Relaxed structures: P42/mnm GeO2(100) on R-3m Bi2Te2Se(0001)

5 cells of GeO2(100) on 4 of Bi2Te2Se(0001), with [010] along [1-210]; the film is strained by +3.8% and −2.1% in the plane and −0.7% along its normal. The learned potential PET-MAD placed the film on the substrate, for up to three pairs of terminations. DFT then relaxed up to 6 Å on each side of the interface, with the rest of the substrate held and the rest of the film rigid, and the same atoms of each slab alone.

The interface (24 Bi, 40 Ge, 80 O, 12 Se and 24 Te atoms), relaxed in r2SCAN+rVV10:
180
Lattice="4.3063 0 0 0 14.9175 0 0 0 61.44" pbc="T T F"
Te 0.008 0.005 6.686
Te 2.162 3.734 6.686
Te 0.008 7.463 6.686
Te 2.162 11.193 6.686
Bi 2.159 1.248 8.441
Bi 0.006 4.977 8.441
Bi 2.159 8.707 8.441
Bi 0.006 12.436 8.441
Se 0.005 2.49 10.292
Se 2.158 6.219 10.292
Se 0.005 9.948 10.292
Se 2.158 13.678 10.292
Bi 0 0 12.129
Bi 2.153 3.729 12.129
Bi 0 7.459 12.129
Bi 2.153 11.188 12.129
Te 2.153 1.243 13.888
Te 0 4.973 13.888
Te 2.153 8.702 13.888
Te 0 12.431 13.888
Te 0 2.486 16.992
Te 2.153 6.216 16.992
Te 0 9.945 16.992
Te 2.153 13.674 16.992
Bi 0 0 18.751
Bi 2.153 3.729 18.751
Bi 0 7.459 18.751
Bi 2.153 11.188 18.751
Se 2.153 1.243 20.597
Se 0 4.973 20.597
Se 2.153 8.702 20.597
Se 0 12.431 20.597
Bi 0 2.486 22.444
Bi 2.153 6.216 22.444
Bi 0 9.945 22.444
Bi 2.153 13.674 22.444
Te 0 0 24.203
Te 2.153 3.729 24.203
Te 0 7.459 24.203
Te 2.153 11.188 24.203
Te 2.153 1.243 27.307
Te 0 4.973 27.307
Te 2.153 8.702 27.307
Te 0 12.431 27.307
Bi 0 2.486 29.066
Bi 2.153 6.216 29.066
Bi 0 9.945 29.066
Bi 2.153 13.674 29.066
Se 4.297 0.002 30.912
Se 2.163 3.728 30.887
Se 4.298 7.465 30.915
Se 2.158 11.191 30.909
Bi 4.301 4.958 32.73
Bi 2.156 1.245 32.785
Bi 2.153 8.711 32.772
Bi 4.295 12.426 32.758
Te 4.295 2.491 34.539
Te 2.166 6.201 34.463
Te 4.291 9.953 34.535
Te 2.157 13.682 34.497
O 1.661 0.424 37.506
O 1.666 3.413 37.506
O 1.637 6.393 37.55
O 1.669 9.362 37.515
O 1.655 12.344 37.514
Ge 2.183 1.915 38.461
Ge 2.182 4.896 38.479
Ge 2.183 7.882 38.486
Ge 2.183 10.858 38.47
Ge 2.18 13.847 38.46
O 3.251 0.423 39.247
O 3.252 12.36 39.248
O 3.253 3.41 39.252
O 3.257 6.392 39.255
O 3.253 9.376 39.259
O 1.02 1.919 39.856
O 1.019 4.899 39.867
O 1.021 7.888 39.874
O 1.021 10.865 39.862
O 1.016 13.851 39.852
Ge 0.12 0.426 40.668
Ge 0.12 3.409 40.675
Ge 0.12 6.393 40.68
Ge 0.12 9.378 40.681
Ge 0.12 12.36 40.67
O 3.575 1.917 41.507
O 3.576 4.901 41.513
O 3.577 7.885 41.515
O 3.576 10.87 41.51
O 3.577 13.852 41.506
O 1.426 0.429 42.009
O 1.427 3.41 42.013
O 1.422 6.396 42.019
O 1.426 9.381 42.017
O 1.426 12.364 42.01
Ge 2.273 1.919 42.852
Ge 2.273 4.903 42.852
Ge 2.273 7.886 42.852
Ge 2.273 10.87 42.852
Ge 2.273 13.853 42.852
O 3.109 0.432 43.708
O 3.109 3.415 43.708
O 3.109 6.399 43.708
O 3.109 9.382 43.708
O 3.109 12.366 43.708
O 0.955 1.924 44.182
O 0.955 4.908 44.182
O 0.955 7.891 44.182
O 0.955 10.875 44.182
O 0.955 13.858 44.182
Ge 0.119 0.427 45.036
Ge 0.119 3.41 45.036
Ge 0.119 6.394 45.036
Ge 0.119 9.377 45.036
Ge 0.119 12.361 45.036
O 3.589 1.917 45.891
O 3.589 4.9 45.891
O 3.589 7.883 45.891
O 3.589 10.867 45.891
O 3.589 13.851 45.891
O 1.436 0.425 46.366
O 1.436 3.409 46.366
O 1.436 6.392 46.366
O 1.436 9.376 46.366
O 1.436 12.359 46.366
Ge 2.273 1.919 47.219
Ge 2.273 4.903 47.219
Ge 2.273 7.886 47.219
Ge 2.273 10.87 47.219
Ge 2.273 13.853 47.219
O 3.109 0.432 48.075
O 3.109 3.415 48.075
O 3.109 6.399 48.075
O 3.109 9.382 48.075
O 3.109 12.366 48.075
O 0.955 1.924 48.549
O 0.955 4.908 48.549
O 0.955 7.891 48.549
O 0.955 10.875 48.549
O 0.955 13.858 48.549
Ge 0.119 0.427 49.403
Ge 0.119 3.41 49.403
Ge 0.119 6.394 49.403
Ge 0.119 9.377 49.403
Ge 0.119 12.361 49.403
O 3.581 1.921 50.245
O 3.581 4.904 50.245
O 3.581 7.888 50.245
O 3.581 10.871 50.245
O 3.581 13.854 50.245
O 1.427 0.428 50.746
O 1.427 3.412 50.746
O 1.427 6.395 50.746
O 1.427 9.379 50.746
O 1.427 12.363 50.746
Ge 2.274 1.919 51.585
Ge 2.274 4.902 51.585
Ge 2.274 7.886 51.585
Ge 2.274 10.869 51.585
Ge 2.274 13.853 51.585
O 3.174 0.427 52.394
O 3.174 3.411 52.394
O 3.174 6.394 52.394
O 3.174 9.378 52.394
O 3.174 12.361 52.394
O 1.102 1.92 53.005
O 1.102 4.904 53.005
O 1.102 7.887 53.005
O 1.102 10.871 53.005
O 1.102 13.854 53.005
Ge 0.029 0.421 53.789
Ge 0.029 3.404 53.789
Ge 0.029 6.388 53.789
Ge 0.029 9.371 53.789
Ge 0.029 12.355 53.789
O 3.822 1.912 54.742
O 3.822 4.896 54.742
O 3.822 7.879 54.742
O 3.822 10.863 54.742
O 3.822 13.846 54.742

The strained slab of P42/mnm GeO2(100) alone (40 Ge and 80 O atoms), relaxed in r2SCAN+rVV10:
120
Lattice="4.3063 0 0 0 14.9175 0 0 0 30.24" pbc="T T F"
O 1.665 0.425 6.506
O 1.665 3.407 6.505
O 1.663 6.391 6.507
O 1.664 9.375 6.507
O 1.664 12.357 6.506
Ge 2.177 1.916 7.46
Ge 2.177 4.899 7.459
Ge 2.177 7.883 7.46
Ge 2.178 10.867 7.46
Ge 2.177 13.85 7.458
O 3.25 0.43 8.244
O 3.251 3.415 8.243
O 3.25 6.398 8.244
O 3.251 9.382 8.245
O 3.25 12.367 8.244
O 1.015 1.921 8.855
O 1.015 4.904 8.853
O 1.016 7.89 8.855
O 1.016 10.872 8.854
O 1.016 13.857 8.853
Ge 0.114 0.429 9.664
Ge 0.114 3.414 9.664
Ge 0.115 6.397 9.663
Ge 0.114 9.38 9.665
Ge 0.115 12.365 9.663
O 3.573 1.923 10.501
O 3.572 4.907 10.5
O 3.572 7.889 10.5
O 3.574 10.875 10.502
O 3.573 13.857 10.502
O 1.42 0.431 11.005
O 1.42 3.414 11.004
O 1.421 6.398 11.004
O 1.42 9.381 11.005
O 1.421 12.365 11.003
Ge 2.267 1.921 11.845
Ge 2.267 4.904 11.845
Ge 2.267 7.888 11.845
Ge 2.267 10.871 11.845
Ge 2.267 13.855 11.845
O 3.103 0.433 12.7
O 3.103 3.417 12.7
O 3.103 6.401 12.7
O 3.103 9.384 12.7
O 3.103 12.367 12.7
O 0.949 1.926 13.174
O 0.949 4.909 13.174
O 0.949 7.893 13.174
O 0.949 10.876 13.174
O 0.949 13.86 13.174
Ge 0.113 0.428 14.029
Ge 0.113 3.412 14.029
Ge 0.113 6.395 14.029
Ge 0.113 9.379 14.029
Ge 0.113 12.363 14.029
O 3.583 1.918 14.883
O 3.583 4.902 14.883
O 3.583 7.885 14.883
O 3.583 10.869 14.883
O 3.583 13.852 14.883
O 1.429 0.427 15.359
O 1.429 3.41 15.359
O 1.429 6.394 15.359
O 1.429 9.377 15.359
O 1.429 12.361 15.359
Ge 2.267 1.921 16.212
Ge 2.267 4.904 16.212
Ge 2.267 7.888 16.212
Ge 2.267 10.871 16.212
Ge 2.267 13.855 16.212
O 3.103 0.433 17.067
O 3.103 3.417 17.067
O 3.103 6.401 17.067
O 3.103 9.384 17.067
O 3.103 12.367 17.067
O 0.949 1.926 17.541
O 0.949 4.909 17.541
O 0.949 7.893 17.541
O 0.949 10.876 17.541
O 0.949 13.86 17.541
Ge 0.113 0.428 18.396
Ge 0.113 3.412 18.396
Ge 0.113 6.395 18.396
Ge 0.113 9.379 18.396
Ge 0.113 12.363 18.396
O 3.575 1.922 19.237
O 3.575 4.906 19.237
O 3.575 7.889 19.237
O 3.575 10.873 19.237
O 3.575 13.856 19.237
O 1.421 0.43 19.739
O 1.421 3.414 19.739
O 1.421 6.397 19.739
O 1.421 9.381 19.739
O 1.421 12.364 19.739
Ge 2.268 1.92 20.577
Ge 2.268 4.904 20.577
Ge 2.268 7.887 20.577
Ge 2.268 10.871 20.577
Ge 2.268 13.854 20.577
O 3.168 0.429 21.387
O 3.168 3.412 21.387
O 3.168 6.396 21.387
O 3.168 9.379 21.387
O 3.168 12.363 21.387
O 1.096 1.922 21.997
O 1.096 4.905 21.997
O 1.096 7.889 21.997
O 1.096 10.872 21.997
O 1.096 13.856 21.997
Ge 0.023 0.422 22.782
Ge 0.023 3.406 22.782
Ge 0.023 6.389 22.782
Ge 0.023 9.373 22.782
Ge 0.023 12.356 22.782
O 3.816 1.914 23.735
O 3.816 4.897 23.735
O 3.816 7.881 23.735
O 3.816 10.864 23.735
O 3.816 13.848 23.735
